Relaxed structures from a DFT study of an adlayer of atomic Mo on Mo(111)

They can include metastable forms and reference structures, such as a clean host or a free molecule. Learned potentials proposed many of the starting structures, and made any amorphous part.

A slab (Mo100), relaxed in rev-vdW-DF2 with the first 42 atoms held:
100
Lattice="11.7814 0 0 -5.8907 10.203 0 0 0 25" pbc="T T F"
Mo 9.257 0.486 6
Mo 1.683 1.943 6
Mo 5.891 3.401 6
Mo -1.683 4.859 6
Mo 2.525 6.316 6
Mo 6.732 7.774 6
Mo -0.841 9.231 6
Mo 6.732 0.972 6.909
Mo -0.841 2.429 6.909
Mo 3.366 3.887 6.909
Mo 7.574 5.344 6.909
Mo 0 6.802 6.909
Mo 4.208 8.26 6.909
Mo -3.366 9.717 6.909
Mo 0 0 7.818
Mo 4.208 1.458 7.818
Mo 8.415 2.915 7.818
Mo 0.842 4.373 7.818
Mo 5.049 5.83 7.818
Mo -2.525 7.288 7.818
Mo 1.683 8.745 7.818
Mo 9.257 0.486 8.727
Mo 1.683 1.943 8.727
Mo 5.891 3.401 8.727
Mo -1.683 4.859 8.727
Mo 2.525 6.316 8.727
Mo 6.732 7.774 8.727
Mo -0.841 9.231 8.727
Mo 6.732 0.972 9.636
Mo -0.841 2.429 9.636
Mo 3.366 3.887 9.636
Mo 7.574 5.344 9.636
Mo 0 6.802 9.636
Mo 4.208 8.26 9.636
Mo -3.366 9.717 9.636
Mo 0 0 10.545
Mo 4.208 1.458 10.545
Mo 8.415 2.915 10.545
Mo 0.842 4.373 10.545
Mo 5.049 5.83 10.545
Mo -2.525 7.288 10.545
Mo 1.683 8.745 10.545
Mo 6.732 7.774 11.447
Mo 9.242 0.49 11.453
Mo 1.689 1.955 11.453
Mo 5.891 3.389 11.454
Mo -1.682 4.846 11.456
Mo 2.509 6.319 11.452
Mo -0.839 9.238 11.454
Mo 6.734 0.966 12.395
Mo -0.848 2.425 12.36
Mo 3.366 3.883 12.362
Mo 7.571 5.336 12.358
Mo -0.001 6.798 12.359
Mo 4.206 8.258 12.36
Mo -3.363 9.713 12.358
Mo 11.778 0.001 13.252
Mo 4.212 1.45 13.306
Mo 8.404 2.903 13.304
Mo 0.84 4.369 13.303
Mo 5.042 5.826 13.251
Mo -2.525 7.283 13.255
Mo 1.676 8.748 13.303
Mo 9.251 0.485 14.204
Mo 1.674 1.948 14.198
Mo 5.879 3.388 14.202
Mo -1.68 4.851 14.2
Mo 2.511 6.305 14.198
Mo 6.726 7.766 14.19
Mo -0.838 9.224 14.205
Mo -0.852 2.42 15.105
Mo 3.367 3.88 15.107
Mo 7.562 5.341 15.095
Mo -0.009 6.804 15.108
Mo 4.206 8.258 15.098
Mo -3.373 9.707 15.098
Mo 6.726 0.968 15.221
Mo 11.765 0.014 16.004
Mo 5.031 5.804 16.004
Mo -2.51 7.281 16.005
Mo 4.215 1.438 16.056
Mo 8.389 2.901 16.056
Mo 0.83 4.37 16.099
Mo 1.681 8.764 16.057
Mo 9.254 0.504 16.834
Mo 5.861 3.384 16.833
Mo -0.819 9.212 16.836
Mo 1.682 1.974 16.868
Mo -1.674 4.827 16.867
Mo 2.485 6.307 16.871
Mo 6.723 7.766 16.928
Mo -0.851 2.389 17.633
Mo 3.391 3.897 17.636
Mo -0.04 6.83 17.637
Mo 7.539 5.383 17.654
Mo 4.253 8.248 17.654
Mo -3.404 9.671 17.653
Mo 5.021 5.85 18.448
Mo -2.551 7.26 18.446
Mo -5.867 10.197 18.451

A slab (Mo105), relaxed in rev-vdW-DF2 with the first 42 atoms held:
105
Lattice="11.7814 0 0 -5.8907 10.203 0 0 0 25" pbc="T T F"
Mo 9.257 0.486 6
Mo 1.683 1.943 6
Mo 5.891 3.401 6
Mo -1.683 4.859 6
Mo 2.525 6.316 6
Mo 6.732 7.774 6
Mo -0.841 9.231 6
Mo 6.732 0.972 6.909
Mo -0.841 2.429 6.909
Mo 3.366 3.887 6.909
Mo 7.574 5.344 6.909
Mo 0 6.802 6.909
Mo 4.208 8.26 6.909
Mo -3.366 9.717 6.909
Mo 0 0 7.818
Mo 4.208 1.458 7.818
Mo 8.415 2.915 7.818
Mo 0.842 4.373 7.818
Mo 5.049 5.83 7.818
Mo -2.525 7.288 7.818
Mo 1.683 8.745 7.818
Mo 9.257 0.486 8.727
Mo 1.683 1.943 8.727
Mo 5.891 3.401 8.727
Mo -1.683 4.859 8.727
Mo 2.525 6.316 8.727
Mo 6.732 7.774 8.727
Mo -0.841 9.231 8.727
Mo 6.732 0.972 9.636
Mo -0.841 2.429 9.636
Mo 3.366 3.887 9.636
Mo 7.574 5.344 9.636
Mo 0 6.802 9.636
Mo 4.208 8.26 9.636
Mo -3.366 9.717 9.636
Mo 0 0 10.545
Mo 4.208 1.458 10.545
Mo 8.415 2.915 10.545
Mo 0.842 4.373 10.545
Mo 5.049 5.83 10.545
Mo -2.525 7.288 10.545
Mo 1.683 8.745 10.545
Mo 9.254 0.485 11.454
Mo 1.68 1.943 11.454
Mo 5.888 3.4 11.454
Mo -1.686 4.858 11.454
Mo 2.522 6.315 11.454
Mo 6.729 7.773 11.454
Mo -0.845 9.231 11.454
Mo 6.729 0.968 12.353
Mo -0.845 2.425 12.353
Mo 3.363 3.883 12.353
Mo 7.57 5.341 12.353
Mo -0.003 6.798 12.353
Mo 4.204 8.256 12.353
Mo -3.369 9.713 12.353
Mo 4.204 1.453 13.279
Mo 8.412 2.91 13.279
Mo 0.838 4.367 13.279
Mo 5.046 5.825 13.28
Mo -2.528 7.282 13.279
Mo 1.68 8.74 13.279
Mo 5.887 10.198 13.279
Mo 9.25 0.477 14.181
Mo 1.676 1.935 14.181
Mo 5.884 3.392 14.181
Mo -1.69 4.85 14.181
Mo 2.518 6.308 14.181
Mo 6.726 7.765 14.181
Mo -0.848 9.223 14.181
Mo 6.726 0.964 15.117
Mo -0.848 2.422 15.118
Mo 3.359 3.879 15.118
Mo 7.567 5.337 15.119
Mo -0.007 6.794 15.118
Mo 4.201 8.252 15.119
Mo -3.373 9.71 15.117
Mo 4.198 1.45 16.008
Mo 8.406 2.907 16.007
Mo 0.832 4.365 16.007
Mo 5.039 5.822 16.008
Mo -2.534 7.281 16.007
Mo 1.673 8.738 16.008
Mo 5.881 10.196 16.008
Mo 9.247 0.479 17.026
Mo 1.674 1.936 17.026
Mo 5.881 3.394 17.026
Mo -1.692 4.851 17.026
Mo 2.514 6.309 17.026
Mo 6.723 7.767 17.027
Mo -0.851 9.224 17.026
Mo 6.721 0.963 17.748
Mo -0.853 2.421 17.748
Mo 3.355 3.878 17.748
Mo 7.562 5.336 17.747
Mo -0.012 6.794 17.748
Mo 4.196 8.251 17.746
Mo -3.377 9.709 17.749
Mo 4.2 1.451 18.473
Mo 8.408 2.909 18.473
Mo 0.834 4.366 18.473
Mo 5.041 5.824 18.471
Mo -2.532 7.281 18.473
Mo 1.676 8.739 18.473
Mo 5.883 10.196 18.472

A slab (Mo106), relaxed in rev-vdW-DF2 with the first 42 atoms held:
106
Lattice="11.7814 0 0 -5.8907 10.203 0 0 0 25" pbc="T T F"
Mo 9.257 0.486 6
Mo 1.683 1.943 6
Mo 5.891 3.401 6
Mo -1.683 4.859 6
Mo 2.525 6.316 6
Mo 6.732 7.774 6
Mo -0.841 9.231 6
Mo 6.732 0.972 6.909
Mo -0.841 2.429 6.909
Mo 3.366 3.887 6.909
Mo 7.574 5.344 6.909
Mo 0 6.802 6.909
Mo 4.208 8.26 6.909
Mo -3.366 9.717 6.909
Mo 0 0 7.818
Mo 4.208 1.458 7.818
Mo 8.415 2.915 7.818
Mo 0.842 4.373 7.818
Mo 5.049 5.83 7.818
Mo -2.525 7.288 7.818
Mo 1.683 8.745 7.818
Mo 9.257 0.486 8.727
Mo 1.683 1.943 8.727
Mo 5.891 3.401 8.727
Mo -1.683 4.859 8.727
Mo 2.525 6.316 8.727
Mo 6.732 7.774 8.727
Mo -0.841 9.231 8.727
Mo 6.732 0.972 9.636
Mo -0.841 2.429 9.636
Mo 3.366 3.887 9.636
Mo 7.574 5.344 9.636
Mo 0 6.802 9.636
Mo 4.208 8.26 9.636
Mo -3.366 9.717 9.636
Mo 0 0 10.545
Mo 4.208 1.458 10.545
Mo 8.415 2.915 10.545
Mo 0.842 4.373 10.545
Mo 5.049 5.83 10.545
Mo -2.525 7.288 10.545
Mo 1.683 8.745 10.545
Mo 9.258 0.488 11.452
Mo 1.683 1.943 11.481
Mo 5.888 3.408 11.458
Mo -1.69 4.854 11.461
Mo 2.523 6.312 11.455
Mo 6.739 7.768 11.46
Mo -0.847 9.231 11.454
Mo 6.727 0.969 12.349
Mo 0 6.795 12.349
Mo 4.209 8.257 12.35
Mo -0.845 2.422 12.371
Mo 3.364 3.884 12.373
Mo 7.571 5.337 12.391
Mo -3.364 9.711 12.372
Mo 4.199 1.462 13.271
Mo 8.392 2.914 13.272
Mo 0.835 4.361 13.275
Mo 5.057 5.844 13.272
Mo -2.519 7.266 13.274
Mo 1.677 8.741 13.27
Mo -5.884 10.199 13.271
Mo 9.243 0.462 14.153
Mo 5.894 3.417 14.172
Mo -1.714 4.849 14.17
Mo 2.507 6.325 14.156
Mo 6.743 7.744 14.174
Mo -0.826 9.224 14.156
Mo 1.676 1.937 14.306
Mo -0.876 2.406 15.048
Mo -3.348 9.697 15.044
Mo 6.743 0.962 15.108
Mo 3.362 3.913 15.051
Mo -0.017 6.809 15.11
Mo 4.192 8.236 15.107
Mo 7.567 5.341 15.228
Mo 4.272 1.425 15.935
Mo 0.819 4.435 15.948
Mo 5.827 10.144 15.939
Mo 8.363 2.887 15.956
Mo 5.046 5.868 15.958
Mo -2.498 7.258 15.958
Mo 1.678 8.739 16.015
Mo -1.694 4.625 16.947
Mo 9.287 0.495 16.986
Mo 5.693 3.507 16.952
Mo 2.503 6.273 16.99
Mo 6.915 7.882 16.957
Mo -0.885 9.246 16.99
Mo 2.235 0.428 17.532
Mo 0.107 2.209 17.534
Mo 2.717 3.168 17.55
Mo 6.834 1.03 17.749
Mo -0.123 6.861 17.756
Mo 4.209 8.119 17.755
Mo -2.934 6.173 18.444
Mo 4.456 1.556 18.517
Mo 9.681 2.483 18.522
Mo 7.643 3.811 18.463
Mo 0.638 4.553 18.517
Mo 4.036 4.978 18.527
Mo 6.237 6.001 18.464
Mo -2.81 8.591 18.542
Mo 1.685 8.737 18.463
Mo 5.809 9.947 18.516

A slab (Mo106), relaxed in rev-vdW-DF2 with the first 42 atoms held:
106
Lattice="11.7814 0 0 -5.8907 10.203 0 0 0 25" pbc="T T F"
Mo 9.257 0.486 6
Mo 1.683 1.943 6
Mo 5.891 3.401 6
Mo -1.683 4.859 6
Mo 2.525 6.316 6
Mo 6.732 7.774 6
Mo -0.841 9.231 6
Mo 6.732 0.972 6.909
Mo -0.841 2.429 6.909
Mo 3.366 3.887 6.909
Mo 7.574 5.344 6.909
Mo 0 6.802 6.909
Mo 4.208 8.26 6.909
Mo -3.366 9.717 6.909
Mo 0 0 7.818
Mo 4.208 1.458 7.818
Mo 8.415 2.915 7.818
Mo 0.842 4.373 7.818
Mo 5.049 5.83 7.818
Mo -2.525 7.288 7.818
Mo 1.683 8.745 7.818
Mo 9.257 0.486 8.727
Mo 1.683 1.943 8.727
Mo 5.891 3.401 8.727
Mo -1.683 4.859 8.727
Mo 2.525 6.316 8.727
Mo 6.732 7.774 8.727
Mo -0.841 9.231 8.727
Mo 6.732 0.972 9.636
Mo -0.841 2.429 9.636
Mo 3.366 3.887 9.636
Mo 7.574 5.344 9.636
Mo 0 6.802 9.636
Mo 4.208 8.26 9.636
Mo -3.366 9.717 9.636
Mo 0 0 10.545
Mo 4.208 1.458 10.545
Mo 8.415 2.915 10.545
Mo 0.842 4.373 10.545
Mo 5.049 5.83 10.545
Mo -2.525 7.288 10.545
Mo 1.683 8.745 10.545
Mo 9.257 0.488 11.452
Mo 1.683 1.944 11.481
Mo 5.887 3.408 11.458
Mo -1.69 4.854 11.462
Mo 2.523 6.312 11.455
Mo 6.739 7.768 11.46
Mo -0.847 9.23 11.454
Mo 6.727 0.969 12.35
Mo 0 6.795 12.349
Mo -0.845 2.422 12.371
Mo 3.364 3.884 12.373
Mo 7.571 5.337 12.392
Mo 4.209 8.257 12.35
Mo -3.364 9.711 12.372
Mo 4.198 1.461 13.272
Mo 8.392 2.914 13.273
Mo 0.834 4.362 13.275
Mo 5.057 5.843 13.272
Mo -2.519 7.265 13.275
Mo 1.677 8.741 13.27
Mo -5.884 10.199 13.271
Mo 9.243 0.462 14.154
Mo 5.893 3.417 14.172
Mo -1.714 4.849 14.171
Mo 2.507 6.325 14.157
Mo 6.743 7.743 14.174
Mo -0.827 9.223 14.157
Mo 1.676 1.937 14.306
Mo -0.876 2.406 15.048
Mo -3.348 9.697 15.045
Mo 6.743 0.962 15.108
Mo 3.362 3.913 15.051
Mo -0.017 6.808 15.112
Mo 4.191 8.236 15.107
Mo 7.567 5.341 15.228
Mo 4.271 1.424 15.937
Mo 0.819 4.434 15.949
Mo 5.826 10.144 15.938
Mo 8.363 2.888 15.958
Mo 5.047 5.869 15.959
Mo -2.498 7.258 15.959
Mo 1.677 8.739 16.016
Mo -1.694 4.625 16.95
Mo 9.287 0.496 16.987
Mo 5.692 3.506 16.952
Mo 2.504 6.272 16.991
Mo 6.913 7.881 16.958
Mo -0.885 9.246 16.991
Mo 2.233 0.426 17.533
Mo 0.102 2.208 17.536
Mo 2.714 3.162 17.548
Mo 6.834 1.03 17.75
Mo -0.123 6.86 17.758
Mo 4.209 8.121 17.755
Mo -2.94 6.171 18.444
Mo 4.461 1.561 18.518
Mo 9.677 2.484 18.526
Mo 7.64 3.814 18.466
Mo 0.642 4.556 18.518
Mo 4.031 4.971 18.527
Mo 6.231 6.002 18.466
Mo -2.81 8.59 18.541
Mo 1.686 8.735 18.464
Mo 5.808 9.953 18.517

A slab (Mo106), relaxed in rev-vdW-DF2 with the first 42 atoms held:
106
Lattice="11.7814 0 0 -5.8907 10.203 0 0 0 25" pbc="T T F"
Mo 9.257 0.486 6
Mo 1.683 1.943 6
Mo 5.891 3.401 6
Mo -1.683 4.859 6
Mo 2.525 6.316 6
Mo 6.732 7.774 6
Mo -0.841 9.231 6
Mo 6.732 0.972 6.909
Mo -0.841 2.429 6.909
Mo 3.366 3.887 6.909
Mo 7.574 5.344 6.909
Mo 0 6.802 6.909
Mo 4.208 8.26 6.909
Mo -3.366 9.717 6.909
Mo 0 0 7.818
Mo 4.208 1.458 7.818
Mo 8.415 2.915 7.818
Mo 0.842 4.373 7.818
Mo 5.049 5.83 7.818
Mo -2.525 7.288 7.818
Mo 1.683 8.745 7.818
Mo 9.257 0.486 8.727
Mo 1.683 1.943 8.727
Mo 5.891 3.401 8.727
Mo -1.683 4.859 8.727
Mo 2.525 6.316 8.727
Mo 6.732 7.774 8.727
Mo -0.841 9.231 8.727
Mo 6.732 0.972 9.636
Mo -0.841 2.429 9.636
Mo 3.366 3.887 9.636
Mo 7.574 5.344 9.636
Mo 0 6.802 9.636
Mo 4.208 8.26 9.636
Mo -3.366 9.717 9.636
Mo 0 0 10.545
Mo 4.208 1.458 10.545
Mo 8.415 2.915 10.545
Mo 0.842 4.373 10.545
Mo 5.049 5.83 10.545
Mo -2.525 7.288 10.545
Mo 1.683 8.745 10.545
Mo 9.258 0.488 11.452
Mo 1.683 1.944 11.481
Mo 5.888 3.408 11.458
Mo -1.69 4.854 11.461
Mo 2.523 6.312 11.455
Mo 6.739 7.768 11.46
Mo -0.847 9.23 11.454
Mo 6.727 0.969 12.349
Mo 0 6.795 12.349
Mo -0.845 2.422 12.371
Mo 3.364 3.884 12.373
Mo 7.571 5.337 12.391
Mo 4.209 8.257 12.35
Mo -3.364 9.711 12.372
Mo 4.199 1.461 13.271
Mo 8.392 2.914 13.272
Mo 0.835 4.362 13.275
Mo 5.057 5.844 13.272
Mo -2.519 7.266 13.274
Mo 1.677 8.741 13.27
Mo -5.883 10.199 13.27
Mo 9.243 0.462 14.153
Mo 5.894 3.417 14.171
Mo -1.714 4.849 14.17
Mo 2.507 6.325 14.157
Mo 6.744 7.744 14.174
Mo -0.826 9.224 14.156
Mo 1.676 1.937 14.306
Mo -0.875 2.406 15.047
Mo -3.348 9.697 15.044
Mo 6.743 0.962 15.108
Mo 3.362 3.912 15.051
Mo -0.017 6.808 15.11
Mo 4.192 8.236 15.107
Mo 7.567 5.341 15.228
Mo 4.272 1.424 15.936
Mo 0.819 4.435 15.948
Mo 5.827 10.144 15.938
Mo 8.363 2.887 15.957
Mo 5.047 5.869 15.958
Mo -2.497 7.258 15.958
Mo 1.677 8.739 16.015
Mo -1.693 4.624 16.948
Mo 9.287 0.496 16.986
Mo 5.693 3.507 16.952
Mo 2.505 6.273 16.989
Mo 6.915 7.882 16.958
Mo -0.884 9.246 16.99
Mo 2.235 0.428 17.532
Mo 0.105 2.208 17.534
Mo 2.717 3.164 17.549
Mo 6.834 1.03 17.749
Mo -0.123 6.86 17.757
Mo 4.209 8.12 17.754
Mo -2.939 6.172 18.443
Mo 4.46 1.558 18.518
Mo 9.681 2.484 18.524
Mo 7.642 3.811 18.463
Mo 0.637 4.556 18.517
Mo 4.033 4.975 18.525
Mo 6.234 6.001 18.466
Mo -2.809 8.59 18.54
Mo 1.687 8.735 18.463
Mo 5.808 9.951 18.516
